Relaxed structures from a DFT study of these cases:
- a 2-atom Ti cluster on Al(111)
- a single Ti adatom on Al(111)
- a 3-atom Ti cluster on Al(111)
- a 4-atom Ti cluster on Al(111)
- a 5-atom Ti cluster on Al(111)
- a 6-atom Ti cluster on Al(111)

They can include metastable forms and reference structures, such as a clean host or a free molecule. Learned potentials proposed many of the starting structures, and made any amorphous part.

A slab (Al64Ti, net moment 1.9 μB), relaxed in r2SCAN+rVV10 with the first 32 atoms held:
65
Lattice="11.284 0 0 5.642 9.7722 0 0 0 25.4" pbc="T T F"
Al 1.41 0.814 2
Al 4.232 0.814 2
Al 7.052 0.814 2
Al 9.874 0.814 2
Al 2.821 3.257 2
Al 5.642 3.257 2
Al 8.463 3.257 2
Al 11.284 3.257 2
Al 4.232 5.7 2
Al 7.052 5.7 2
Al 9.874 5.7 2
Al 12.694 5.7 2
Al 5.642 8.143 2
Al 8.463 8.143 2
Al 11.284 8.143 2
Al 14.105 8.143 2
Al 2.821 1.629 4.303
Al 5.642 1.629 4.303
Al 8.463 1.629 4.303
Al 11.284 1.629 4.303
Al 4.232 4.072 4.303
Al 7.052 4.072 4.303
Al 9.874 4.072 4.303
Al 12.694 4.072 4.303
Al 5.642 6.515 4.303
Al 8.463 6.515 4.303
Al 11.284 6.515 4.303
Al 14.105 6.515 4.303
Al 7.052 8.958 4.303
Al 9.874 8.958 4.303
Al 12.694 8.958 4.303
Al 15.516 8.958 4.303
Al 2.818 0.011 6.583
Al 5.648 0.02 6.603
Al 8.458 0.02 6.603
Al 11.288 0.011 6.583
Al 7.053 2.423 6.625
Al 4.229 2.453 6.598
Al 9.877 2.453 6.598
Al 12.695 2.463 6.595
Al 5.648 4.874 6.605
Al 8.458 4.874 6.605
Al 11.286 4.907 6.628
Al 14.103 4.907 6.628
Al 4.258 7.311 6.569
Al 7.053 7.327 6.588
Al 9.848 7.311 6.569
Al 12.695 7.33 6.577
Al 11.141 8.152 8.792
Al 14.248 8.151 8.793
Al 1.411 0.837 8.905
Al 4.202 0.834 8.913
Al 9.904 0.834 8.913
Al 5.656 3.208 8.94
Al 8.45 3.208 8.94
Al 2.816 3.283 8.926
Al 11.29 3.283 8.927
Al 7.053 5.672 8.927
Al 5.686 8.143 8.899
Al 8.42 8.143 8.899
Al 4.265 5.68 8.951
Al 9.842 5.681 8.953
Al 12.695 5.752 9.014
Al 7.053 0.675 9.104
Ti 12.693 7.856 10.845

A slab (Al64Ti, net moment 1.9 μB), relaxed in r2SCAN+rVV10 with the first 32 atoms held:
65
Lattice="11.284 0 0 5.642 9.7722 0 0 0 25.4" pbc="T T F"
Al 1.41 0.814 2
Al 4.232 0.814 2
Al 7.052 0.814 2
Al 9.874 0.814 2
Al 2.821 3.257 2
Al 5.642 3.257 2
Al 8.463 3.257 2
Al 11.284 3.257 2
Al 4.232 5.7 2
Al 7.052 5.7 2
Al 9.874 5.7 2
Al 12.694 5.7 2
Al 5.642 8.143 2
Al 8.463 8.143 2
Al 11.284 8.143 2
Al 14.105 8.143 2
Al 2.821 1.629 4.303
Al 5.642 1.629 4.303
Al 8.463 1.629 4.303
Al 11.284 1.629 4.303
Al 4.232 4.072 4.303
Al 7.052 4.072 4.303
Al 9.874 4.072 4.303
Al 12.694 4.072 4.303
Al 5.642 6.515 4.303
Al 8.463 6.515 4.303
Al 11.284 6.515 4.303
Al 14.105 6.515 4.303
Al 7.052 8.958 4.303
Al 9.874 8.958 4.303
Al 12.694 8.958 4.303
Al 15.516 8.958 4.303
Al 0.004 0.002 6.582
Al 2.827 0 6.586
Al 5.653 0.006 6.615
Al 8.457 0.025 6.586
Al 1.414 2.447 6.585
Al 4.235 2.445 6.598
Al 7.049 2.439 6.617
Al 9.872 2.448 6.592
Al 2.832 4.892 6.614
Al 5.636 4.886 6.618
Al 8.457 4.883 6.612
Al 11.268 4.89 6.602
Al 4.25 7.312 6.588
Al 7.056 7.326 6.593
Al 9.87 7.314 6.604
Al 12.694 7.329 6.573
Al 14.209 8.207 8.795
Al 1.418 0.818 8.901
Al 4.224 0.824 8.915
Al 9.897 0.84 8.903
Al 2.825 3.246 8.915
Al 8.449 3.244 8.937
Al 11.276 3.245 8.908
Al 5.635 3.255 8.944
Al 12.674 5.638 8.88
Al 7.032 5.696 8.937
Al 8.451 8.143 8.909
Al 5.676 8.152 8.904
Al 11.225 8.157 8.887
Al 7.056 0.77 9.026
Al 4.19 5.729 9.032
Al 9.857 5.691 8.981
Ti 12.845 7.401 10.855

A slab (Al64Ti, net moment 1.8 μB), relaxed in RPBE with the first 32 atoms held:
65
Lattice="11.4993 0 0 5.7497 9.9587 0 0 0 25.8846" pbc="T T F"
Al 1.437 0.83 2.038
Al 4.313 0.83 2.038
Al 7.187 0.83 2.038
Al 10.062 0.83 2.038
Al 2.875 3.319 2.038
Al 5.75 3.319 2.038
Al 8.624 3.319 2.038
Al 11.499 3.319 2.038
Al 4.313 5.809 2.038
Al 7.187 5.809 2.038
Al 10.062 5.809 2.038
Al 12.936 5.809 2.038
Al 5.75 8.298 2.038
Al 8.625 8.298 2.038
Al 11.499 8.298 2.038
Al 14.374 8.298 2.038
Al 2.875 1.66 4.385
Al 5.75 1.66 4.385
Al 8.625 1.66 4.385
Al 11.499 1.66 4.385
Al 4.313 4.15 4.385
Al 7.187 4.15 4.385
Al 10.062 4.15 4.385
Al 12.936 4.15 4.385
Al 5.75 6.639 4.385
Al 8.625 6.639 4.385
Al 11.499 6.639 4.385
Al 14.374 6.639 4.385
Al 7.187 9.129 4.385
Al 10.062 9.129 4.385
Al 12.936 9.129 4.385
Al 15.812 9.129 4.385
Al 2.872 0.014 6.681
Al 5.762 0.015 6.725
Al 8.611 0.015 6.724
Al 11.502 0.014 6.681
Al 4.308 2.5 6.698
Al 7.187 2.454 6.73
Al 10.066 2.5 6.698
Al 12.937 2.519 6.694
Al 5.755 4.963 6.701
Al 8.618 4.963 6.7
Al 11.508 5.014 6.74
Al 14.365 5.014 6.74
Al 4.337 7.448 6.671
Al 10.037 7.448 6.671
Al 7.187 7.466 6.684
Al 12.936 7.472 6.712
Al 1.438 0.858 9.03
Al 5.811 8.296 9.024
Al 8.563 8.296 9.024
Al 11.297 8.298 8.953
Al 14.576 8.298 8.951
Al 4.278 0.853 9.052
Al 10.096 0.853 9.051
Al 5.772 3.244 9.067
Al 8.602 3.244 9.067
Al 2.864 3.359 9.06
Al 11.509 3.359 9.059
Al 4.363 5.77 9.083
Al 7.187 5.766 9.052
Al 10.01 5.77 9.082
Al 12.936 5.898 9.228
Al 7.187 0.624 9.322
Ti 12.937 8.099 10.958

A slab (Al64Ti, net moment 1.5 μB), relaxed in PBEsol with the first 32 atoms held:
65
Lattice="11.3542 0 0 5.6771 9.833 0 0 0 25.558" pbc="T T F"
Al 1.419 0.819 2.012
Al 4.258 0.819 2.012
Al 7.096 0.819 2.012
Al 9.935 0.819 2.012
Al 2.838 3.277 2.012
Al 5.677 3.277 2.012
Al 8.516 3.277 2.012
Al 11.354 3.277 2.012
Al 4.258 5.735 2.012
Al 7.096 5.735 2.012
Al 9.935 5.735 2.012
Al 12.773 5.735 2.012
Al 5.677 8.194 2.012
Al 8.516 8.194 2.012
Al 11.354 8.194 2.012
Al 14.193 8.194 2.012
Al 2.838 1.639 4.33
Al 5.677 1.639 4.33
Al 8.516 1.639 4.33
Al 11.354 1.639 4.33
Al 4.258 4.097 4.33
Al 7.096 4.097 4.33
Al 9.935 4.097 4.33
Al 12.773 4.097 4.33
Al 5.677 6.556 4.33
Al 8.516 6.556 4.33
Al 11.354 6.556 4.33
Al 14.193 6.556 4.33
Al 7.096 9.014 4.33
Al 9.935 9.014 4.33
Al 12.773 9.014 4.33
Al 15.613 9.014 4.33
Al 2.835 0.012 6.61
Al 5.687 0.022 6.64
Al 8.506 0.022 6.639
Al 11.358 0.012 6.61
Al 4.252 2.469 6.626
Al 9.941 2.469 6.626
Al 12.774 2.485 6.623
Al 5.682 4.9 6.631
Al 8.511 4.9 6.63
Al 4.287 7.352 6.591
Al 7.096 7.371 6.612
Al 9.906 7.352 6.591
Al 12.773 7.377 6.613
Al 7.096 2.427 6.657
Al 11.361 4.949 6.665
Al 14.186 4.949 6.665
Al 11.169 8.192 8.822
Al 14.377 8.192 8.822
Al 1.419 0.844 8.941
Al 5.732 8.187 8.932
Al 8.46 8.187 8.932
Al 4.225 0.838 8.957
Al 9.968 0.838 8.956
Al 5.698 3.203 8.972
Al 8.494 3.203 8.972
Al 2.829 3.314 8.963
Al 11.364 3.314 8.963
Al 4.306 5.699 8.988
Al 7.096 5.694 8.956
Al 9.886 5.699 8.988
Al 12.773 5.82 9.104
Al 7.096 0.62 9.218
Ti 12.774 7.986 10.784

A slab (Al64Ti2, net moment 2 μB), relaxed in r2SCAN+rVV10 with the first 32 atoms held:
66
Lattice="11.284 0 0 5.642 9.7722 0 0 0 25.4" pbc="T T F"
Al 1.41 0.814 2
Al 4.232 0.814 2
Al 7.052 0.814 2
Al 9.874 0.814 2
Al 2.821 3.257 2
Al 5.642 3.257 2
Al 8.463 3.257 2
Al 11.284 3.257 2
Al 4.232 5.7 2
Al 7.052 5.7 2
Al 9.874 5.7 2
Al 12.694 5.7 2
Al 5.642 8.143 2
Al 8.463 8.143 2
Al 11.284 8.143 2
Al 14.105 8.143 2
Al 2.821 1.629 4.303
Al 5.642 1.629 4.303
Al 8.463 1.629 4.303
Al 11.284 1.629 4.303
Al 4.232 4.072 4.303
Al 7.052 4.072 4.303
Al 9.874 4.072 4.303
Al 12.694 4.072 4.303
Al 5.642 6.515 4.303
Al 8.463 6.515 4.303
Al 11.284 6.515 4.303
Al 14.105 6.515 4.303
Al 7.052 8.958 4.303
Al 9.874 8.958 4.303
Al 12.694 8.958 4.303
Al 15.516 8.958 4.303
Al 11.309 0.084 6.523
Al 7.111 7.294 6.502
Al 15.456 7.265 6.527
Al 2.784 0.016 6.643
Al 5.625 0.006 6.585
Al 8.445 0.011 6.571
Al 1.422 2.43 6.627
Al 4.222 2.447 6.628
Al 7.038 2.455 6.585
Al 9.876 2.459 6.593
Al 2.838 4.881 6.627
Al 5.61 4.909 6.643
Al 8.484 4.879 6.598
Al 11.292 4.883 6.596
Al 9.891 7.315 6.598
Al 12.684 7.319 6.595
Al 5.629 8.156 8.493
Al 4.174 0.814 8.948
Al 7.01 0.84 8.902
Al 9.841 0.857 8.865
Al 11.327 3.209 8.932
Al 5.606 3.309 8.948
Al 8.459 3.255 8.899
Al 7.084 5.647 8.895
Al 9.929 5.67 8.926
Al 12.769 5.687 8.935
Al 8.528 8.139 8.89
Al 11.29 8.146 8.899
Al 14.057 8.156 8.87
Al 2.813 3.248 8.984
Al 1.23 0.517 9.701
Al 4.403 6.023 9.713
Ti 6.652 7.571 10.771
Ti 15.901 8.746 10.803

A slab (Al64Ti2, net moment 2 μB), relaxed in r2SCAN+rVV10 with the first 32 atoms held:
66
Lattice="11.284 0 0 5.642 9.7722 0 0 0 25.4" pbc="T T F"
Al 1.41 0.814 2
Al 4.232 0.814 2
Al 7.052 0.814 2
Al 9.874 0.814 2
Al 2.821 3.257 2
Al 5.642 3.257 2
Al 8.463 3.257 2
Al 11.284 3.257 2
Al 4.232 5.7 2
Al 7.052 5.7 2
Al 9.874 5.7 2
Al 12.694 5.7 2
Al 5.642 8.143 2
Al 8.463 8.143 2
Al 11.284 8.143 2
Al 14.105 8.143 2
Al 2.821 1.629 4.303
Al 5.642 1.629 4.303
Al 8.463 1.629 4.303
Al 11.284 1.629 4.303
Al 4.232 4.072 4.303
Al 7.052 4.072 4.303
Al 9.874 4.072 4.303
Al 12.694 4.072 4.303
Al 5.642 6.515 4.303
Al 8.463 6.515 4.303
Al 11.284 6.515 4.303
Al 14.105 6.515 4.303
Al 7.052 8.958 4.303
Al 9.874 8.958 4.303
Al 12.694 8.958 4.303
Al 15.516 8.958 4.303
Al 4.168 2.375 6.53
Al 7.114 2.407 6.502
Al 5.666 4.971 6.527
Al 5.608 0.022 6.642
Al 9.892 2.429 6.596
Al 12.683 2.432 6.596
Al 8.424 4.905 6.645
Al 11.267 4.891 6.585
Al 14.084 4.898 6.57
Al 7.064 7.314 6.63
Al 9.865 7.331 6.623
Al 12.679 7.342 6.586
Al 15.517 7.348 6.592
Al 5.652 9.769 6.598
Al 8.48 9.763 6.629
Al 14.126 9.767 6.598
Al 5.629 3.266 8.488
Al 1.484 0.799 8.936
Al 7.083 0.761 8.894
Al 9.926 0.786 8.928
Al 2.774 3.271 8.872
Al 8.531 3.251 8.886
Al 11.291 3.258 8.902
Al 4.196 5.745 8.857
Al 9.824 5.698 8.948
Al 12.654 5.726 8.906
Al 5.681 8.099 8.931
Al 14.1 8.143 8.898
Al 11.247 8.193 8.945
Al 8.451 8.122 8.981
Al 4.405 1.14 9.712
Al 6.88 5.416 9.659
Ti 6.655 2.69 10.764
Ti 4.626 3.871 10.797

A slab (Al64Ti2, net moment 1.4 μB), relaxed in RPBE with the first 32 atoms held:
66
Lattice="11.4993 0 0 5.7497 9.9587 0 0 0 25.8846" pbc="T T F"
Al 1.437 0.83 2.038
Al 4.313 0.83 2.038
Al 7.187 0.83 2.038
Al 10.062 0.83 2.038
Al 2.875 3.319 2.038
Al 5.75 3.319 2.038
Al 8.624 3.319 2.038
Al 11.499 3.319 2.038
Al 4.313 5.809 2.038
Al 7.187 5.809 2.038
Al 10.062 5.809 2.038
Al 12.936 5.809 2.038
Al 5.75 8.298 2.038
Al 8.625 8.298 2.038
Al 11.499 8.298 2.038
Al 14.374 8.298 2.038
Al 2.875 1.66 4.385
Al 5.75 1.66 4.385
Al 8.625 1.66 4.385
Al 11.499 1.66 4.385
Al 4.313 4.15 4.385
Al 7.187 4.15 4.385
Al 10.062 4.15 4.385
Al 12.936 4.15 4.385
Al 5.75 6.639 4.385
Al 8.625 6.639 4.385
Al 11.499 6.639 4.385
Al 14.374 6.639 4.385
Al 7.187 9.129 4.385
Al 10.062 9.129 4.385
Al 12.936 9.129 4.385
Al 15.812 9.129 4.385
Al 4.245 2.416 6.636
Al 7.248 2.454 6.615
Al 5.779 5.074 6.633
Al 10.077 2.473 6.704
Al 12.926 2.476 6.703
Al 11.48 4.983 6.685
Al 14.354 4.991 6.681
Al 7.204 7.452 6.743
Al 10.058 7.47 6.727
Al 12.922 7.485 6.685
Al 15.816 7.486 6.701
Al 8.649 9.949 6.745
Al 5.761 9.953 6.707
Al 14.396 9.955 6.704
Al 5.715 0.029 6.754
Al 8.582 4.995 6.754
Al 5.724 3.337 8.625
Al 2.816 3.337 9.021
Al 8.684 3.326 9.048
Al 11.498 3.326 9.034
Al 12.874 5.846 9.036
Al 4.269 5.855 9.017
Al 14.363 8.3 9.034
Al 1.527 0.813 9.086
Al 7.209 0.776 9.05
Al 10.125 0.795 9.076
Al 9.981 5.812 9.09
Al 5.802 8.235 9.085
Al 8.614 8.29 9.123
Al 11.448 8.37 9.09
Al 4.498 1.21 9.967
Al 6.96 5.467 9.959
Ti 6.781 2.729 10.916
Ti 4.682 3.945 10.954

A slab (Al64Ti2, net moment 0.7 μB), relaxed in PBEsol with the first 32 atoms held:
66
Lattice="11.3542 0 0 5.6771 9.833 0 0 0 25.558" pbc="T T F"
Al 1.419 0.819 2.012
Al 4.258 0.819 2.012
Al 7.096 0.819 2.012
Al 9.935 0.819 2.012
Al 2.838 3.277 2.012
Al 5.677 3.277 2.012
Al 8.516 3.277 2.012
Al 11.354 3.277 2.012
Al 4.258 5.735 2.012
Al 7.096 5.735 2.012
Al 9.935 5.735 2.012
Al 12.773 5.735 2.012
Al 5.677 8.194 2.012
Al 8.516 8.194 2.012
Al 11.354 8.194 2.012
Al 14.193 8.194 2.012
Al 2.838 1.639 4.33
Al 5.677 1.639 4.33
Al 8.516 1.639 4.33
Al 11.354 1.639 4.33
Al 4.258 4.097 4.33
Al 7.096 4.097 4.33
Al 9.935 4.097 4.33
Al 12.773 4.097 4.33
Al 5.677 6.556 4.33
Al 8.516 6.556 4.33
Al 11.354 6.556 4.33
Al 14.193 6.556 4.33
Al 7.096 9.014 4.33
Al 9.935 9.014 4.33
Al 12.773 9.014 4.33
Al 15.613 9.014 4.33
Al 4.182 2.387 6.544
Al 7.166 2.418 6.522
Al 5.699 5.016 6.541
Al 9.953 2.443 6.627
Al 12.76 2.445 6.627
Al 11.334 4.922 6.614
Al 14.168 4.931 6.599
Al 12.756 7.39 6.614
Al 15.615 7.394 6.626
Al 5.69 9.826 6.636
Al 14.215 9.826 6.627
Al 5.641 0.028 6.684
Al 8.473 4.934 6.685
Al 7.114 7.364 6.677
Al 9.928 7.376 6.659
Al 8.536 9.82 6.679
Al 5.662 3.289 8.484
Al 7.138 0.772 8.938
Al 2.786 3.301 8.909
Al 8.58 3.264 8.936
Al 11.357 3.286 8.94
Al 4.213 5.773 8.905
Al 12.713 5.773 8.942
Al 14.184 8.191 8.939
Al 1.507 0.805 8.992
Al 10.005 0.78 8.977
Al 9.854 5.737 8.998
Al 5.726 8.13 8.991
Al 8.505 8.184 9.043
Al 11.304 8.267 8.996
Al 4.443 1.166 9.749
Al 6.898 5.411 9.742
Ti 6.671 2.709 10.753
Ti 4.665 3.871 10.785

A slab (Al64Ti3, net moment 3.8 μB), relaxed in r2SCAN+rVV10 with the first 32 atoms held:
67
Lattice="11.284 0 0 5.642 9.7722 0 0 0 25.4" pbc="T T F"
Al 1.41 0.814 2
Al 4.232 0.814 2
Al 7.052 0.814 2
Al 9.874 0.814 2
Al 2.821 3.257 2
Al 5.642 3.257 2
Al 8.463 3.257 2
Al 11.284 3.257 2
Al 4.232 5.7 2
Al 7.052 5.7 2
Al 9.874 5.7 2
Al 12.694 5.7 2
Al 5.642 8.143 2
Al 8.463 8.143 2
Al 11.284 8.143 2
Al 14.105 8.143 2
Al 2.821 1.629 4.303
Al 5.642 1.629 4.303
Al 8.463 1.629 4.303
Al 11.284 1.629 4.303
Al 4.232 4.072 4.303
Al 7.052 4.072 4.303
Al 9.874 4.072 4.303
Al 12.694 4.072 4.303
Al 5.642 6.515 4.303
Al 8.463 6.515 4.303
Al 11.284 6.515 4.303
Al 14.105 6.515 4.303
Al 7.052 8.958 4.303
Al 9.874 8.958 4.303
Al 12.694 8.958 4.303
Al 15.516 8.958 4.303
Al 5.601 4.883 6.549
Al 8.487 4.854 6.548
Al 7.071 7.366 6.548
Al 8.462 0 6.598
Al 11.278 0.047 6.557
Al 1.411 2.444 6.599
Al 4.194 2.414 6.557
Al 7.091 2.439 6.596
Al 9.86 2.469 6.64
Al 2.849 4.885 6.639
Al 11.328 4.87 6.558
Al 12.695 7.331 6.598
Al 15.492 7.298 6.596
Al 9.859 7.366 6.596
Al 8.448 9.748 6.64
Al 11.285 9.771 6.598
Al 5.576 3.148 8.72
Al 7.052 5.701 8.68
Al 10.002 5.7 8.72
Al 5.58 8.254 8.719
Al 4.193 0.747 8.923
Al 1.408 0.819 8.945
Al 7.058 0.817 8.938
Al 9.834 0.881 8.921
Al 2.818 3.253 8.944
Al 11.288 3.259 8.944
Al 12.771 5.701 8.923
Al 11.279 8.149 8.937
Al 14.104 8.135 8.937
Al 8.422 3.32 9.292
Al 4.306 5.704 9.297
Al 8.431 8.077 9.294
Ti 6.301 4.43 10.914
Ti 8.529 5.68 10.912
Ti 6.331 6.989 10.912

A slab (Al64Ti3, net moment 2.2 μB), relaxed in RPBE with the first 32 atoms held:
67
Lattice="11.4993 0 0 5.7497 9.9587 0 0 0 25.8846" pbc="T T F"
Al 1.437 0.83 2.038
Al 4.313 0.83 2.038
Al 7.187 0.83 2.038
Al 10.062 0.83 2.038
Al 2.875 3.319 2.038
Al 5.75 3.319 2.038
Al 8.624 3.319 2.038
Al 11.499 3.319 2.038
Al 4.313 5.809 2.038
Al 7.187 5.809 2.038
Al 10.062 5.809 2.038
Al 12.936 5.809 2.038
Al 5.75 8.298 2.038
Al 8.625 8.298 2.038
Al 11.499 8.298 2.038
Al 14.374 8.298 2.038
Al 2.875 1.66 4.385
Al 5.75 1.66 4.385
Al 8.625 1.66 4.385
Al 11.499 1.66 4.385
Al 4.313 4.15 4.385
Al 7.187 4.15 4.385
Al 10.062 4.15 4.385
Al 12.936 4.15 4.385
Al 5.75 6.639 4.385
Al 8.625 6.639 4.385
Al 11.499 6.639 4.385
Al 14.374 6.639 4.385
Al 7.187 9.129 4.385
Al 10.062 9.129 4.385
Al 12.936 9.129 4.385
Al 15.812 9.129 4.385
Al 8.623 0.002 6.707
Al 11.493 0.048 6.667
Al 1.437 2.49 6.711
Al 4.274 2.461 6.667
Al 7.235 2.488 6.706
Al 10.048 2.518 6.75
Al 8.65 4.942 6.656
Al 2.905 4.977 6.75
Al 5.705 4.976 6.657
Al 11.543 4.961 6.667
Al 15.786 7.428 6.706
Al 7.206 7.51 6.656
Al 10.039 7.512 6.706
Al 12.939 7.47 6.707
Al 8.607 9.933 6.75
Al 11.499 9.957 6.707
Al 7.187 5.81 8.82
Al 5.687 3.205 8.861
Al 10.193 5.813 8.86
Al 5.681 8.411 8.86
Al 1.446 0.83 9.106
Al 4.268 0.752 9.067
Al 7.199 0.837 9.087
Al 10.016 0.908 9.067
Al 2.871 3.327 9.105
Al 11.495 3.313 9.106
Al 13.027 5.811 9.067
Al 11.488 8.306 9.087
Al 14.374 8.286 9.087
Al 8.591 8.223 9.55
Al 8.575 3.387 9.55
Al 4.395 5.819 9.551
Ti 6.417 4.514 11.064
Ti 8.695 5.791 11.063
Ti 6.45 7.125 11.063

A slab (Al64Ti3, net moment 0.3 μB), relaxed in PBEsol with the first 32 atoms held:
67
Lattice="11.3542 0 0 5.6771 9.833 0 0 0 25.558" pbc="T T F"
Al 1.419 0.819 2.012
Al 4.258 0.819 2.012
Al 7.096 0.819 2.012
Al 9.935 0.819 2.012
Al 2.838 3.277 2.012
Al 5.677 3.277 2.012
Al 8.516 3.277 2.012
Al 11.354 3.277 2.012
Al 4.258 5.735 2.012
Al 7.096 5.735 2.012
Al 9.935 5.735 2.012
Al 12.773 5.735 2.012
Al 5.677 8.194 2.012
Al 8.516 8.194 2.012
Al 11.354 8.194 2.012
Al 14.193 8.194 2.012
Al 2.838 1.639 4.33
Al 5.677 1.639 4.33
Al 8.516 1.639 4.33
Al 11.354 1.639 4.33
Al 4.258 4.097 4.33
Al 7.096 4.097 4.33
Al 9.935 4.097 4.33
Al 12.773 4.097 4.33
Al 5.677 6.556 4.33
Al 8.516 6.556 4.33
Al 11.354 6.556 4.33
Al 14.193 6.556 4.33
Al 7.096 9.014 4.33
Al 9.935 9.014 4.33
Al 12.773 9.014 4.33
Al 15.613 9.014 4.33
Al 5.678 0 6.638
Al 8.515 0 6.638
Al 11.345 0.049 6.592
Al 4.22 2.426 6.592
Al 1.419 2.458 6.641
Al 7.146 2.454 6.626
Al 5.634 4.909 6.568
Al 8.543 4.884 6.568
Al 11.401 4.901 6.592
Al 15.583 7.334 6.626
Al 7.111 7.416 6.568
Al 9.914 7.421 6.626
Al 12.773 7.376 6.638
Al 9.921 2.49 6.688
Al 2.872 4.913 6.688
Al 8.495 9.806 6.688
Al 5.617 3.168 8.749
Al 7.096 5.736 8.7
Al 10.06 5.74 8.748
Al 5.611 8.301 8.748
Al 4.216 0.745 8.978
Al 1.425 0.817 9.02
Al 7.108 0.83 8.996
Al 9.891 0.893 8.978
Al 2.838 3.284 9.02
Al 11.349 3.274 9.02
Al 12.859 5.738 8.978
Al 11.34 8.2 8.996
Al 14.195 8.179 8.996
Al 8.458 3.358 9.432
Al 4.355 5.747 9.433
Al 8.476 8.105 9.432
Ti 6.34 4.459 10.898
Ti 8.582 5.719 10.897
Ti 6.369 7.031 10.898

A slab (Al64Ti4), relaxed in r2SCAN+rVV10 with the first 32 atoms held:
68
Lattice="11.284 0 0 5.642 9.7722 0 0 0 25.4" pbc="T T F"
Al 1.41 0.814 2
Al 4.232 0.814 2
Al 7.052 0.814 2
Al 9.874 0.814 2
Al 2.821 3.257 2
Al 5.642 3.257 2
Al 8.463 3.257 2
Al 11.284 3.257 2
Al 4.232 5.7 2
Al 7.052 5.7 2
Al 9.874 5.7 2
Al 12.694 5.7 2
Al 5.642 8.143 2
Al 8.463 8.143 2
Al 11.284 8.143 2
Al 14.105 8.143 2
Al 2.821 1.629 4.303
Al 5.642 1.629 4.303
Al 8.463 1.629 4.303
Al 11.284 1.629 4.303
Al 4.232 4.072 4.303
Al 7.052 4.072 4.303
Al 9.874 4.072 4.303
Al 12.694 4.072 4.303
Al 5.642 6.515 4.303
Al 8.463 6.515 4.303
Al 11.284 6.515 4.303
Al 14.105 6.515 4.303
Al 7.052 8.958 4.303
Al 9.874 8.958 4.303
Al 12.694 8.958 4.303
Al 15.516 8.958 4.303
Al 11.285 0.103 6.52
Al 5.641 4.835 6.481
Al 7.085 7.36 6.531
Al 15.483 7.362 6.531
Al 4.158 2.406 6.562
Al 7.127 2.407 6.561
Al 9.865 2.479 6.642
Al 12.704 2.48 6.643
Al 2.801 4.852 6.606
Al 8.484 4.851 6.605
Al 11.284 4.896 6.626
Al 12.713 7.345 6.65
Al 11.284 9.762 6.614
Al 9.854 7.345 6.652
Al 14.118 9.75 6.655
Al 8.45 9.751 6.656
Al 5.643 2.991 8.62
Al 5.641 8.368 8.602
Al 4.322 5.71 8.693
Al 6.963 5.696 8.693
Al 9.87 5.705 8.932
Al 12.698 5.706 8.932
Al 4.177 0.706 8.968
Al 7.107 0.706 8.965
Al 1.454 0.916 8.972
Al 9.83 0.916 8.97
Al 11.285 3.273 8.964
Al 11.283 8.116 8.964
Al 2.98 3.338 9.423
Al 8.309 3.332 9.421
Al 8.303 8.059 9.392
Al 14.259 8.064 9.383
Ti 5.627 4.4 10.78
Ti 5.657 6.994 10.797
Ti 8.056 5.708 11.025
Ti 14.511 5.705 11.024

A slab (Al64Ti4, net moment 0.6 μB), relaxed in r2SCAN+rVV10 with the first 32 atoms held:
68
Lattice="11.284 0 0 5.642 9.7722 0 0 0 25.4" pbc="T T F"
Al 1.41 0.814 2
Al 4.232 0.814 2
Al 7.052 0.814 2
Al 9.874 0.814 2
Al 2.821 3.257 2
Al 5.642 3.257 2
Al 8.463 3.257 2
Al 11.284 3.257 2
Al 4.232 5.7 2
Al 7.052 5.7 2
Al 9.874 5.7 2
Al 12.694 5.7 2
Al 5.642 8.143 2
Al 8.463 8.143 2
Al 11.284 8.143 2
Al 14.105 8.143 2
Al 2.821 1.629 4.303
Al 5.642 1.629 4.303
Al 8.463 1.629 4.303
Al 11.284 1.629 4.303
Al 4.232 4.072 4.303
Al 7.052 4.072 4.303
Al 9.874 4.072 4.303
Al 12.694 4.072 4.303
Al 5.642 6.515 4.303
Al 8.463 6.515 4.303
Al 11.284 6.515 4.303
Al 14.105 6.515 4.303
Al 7.052 8.958 4.303
Al 9.874 8.958 4.303
Al 12.694 8.958 4.303
Al 15.516 8.958 4.303
Al 1.412 2.425 6.536
Al 2.849 0.019 6.65
Al 5.627 0.026 6.637
Al 4.241 2.422 6.574
Al 7.094 2.414 6.565
Al 9.86 2.416 6.607
Al 5.64 4.913 6.585
Al 8.463 4.871 6.604
Al 11.261 4.875 6.559
Al 14.102 4.948 6.553
Al 7.058 7.333 6.576
Al 15.508 7.319 6.648
Al 9.871 7.354 6.601
Al 12.679 7.375 6.609
Al 5.632 9.755 6.588
Al 14.108 9.75 6.606
Al 5.8 3.237 8.73
Al 2.816 3.405 8.706
Al 11.308 3.06 8.811
Al 12.537 5.809 8.797
Al 1.358 0.683 8.875
Al 9.833 0.715 8.945
Al 7.063 0.797 8.946
Al 7.081 5.7 8.915
Al 9.808 5.75 8.875
Al 5.637 8.084 8.914
Al 8.459 8.159 8.932
Al 8.569 3.251 9.03
Al 14.101 8.053 9.049
Al 11.211 8.269 8.969
Al 4.351 5.655 9.122
Al 4.093 0.956 9.38
Ti 1.761 2.471 10.911
Ti 4.303 3.345 10.89
Ti 11.252 4.585 10.898
Ti 13.77 5.07 11.017
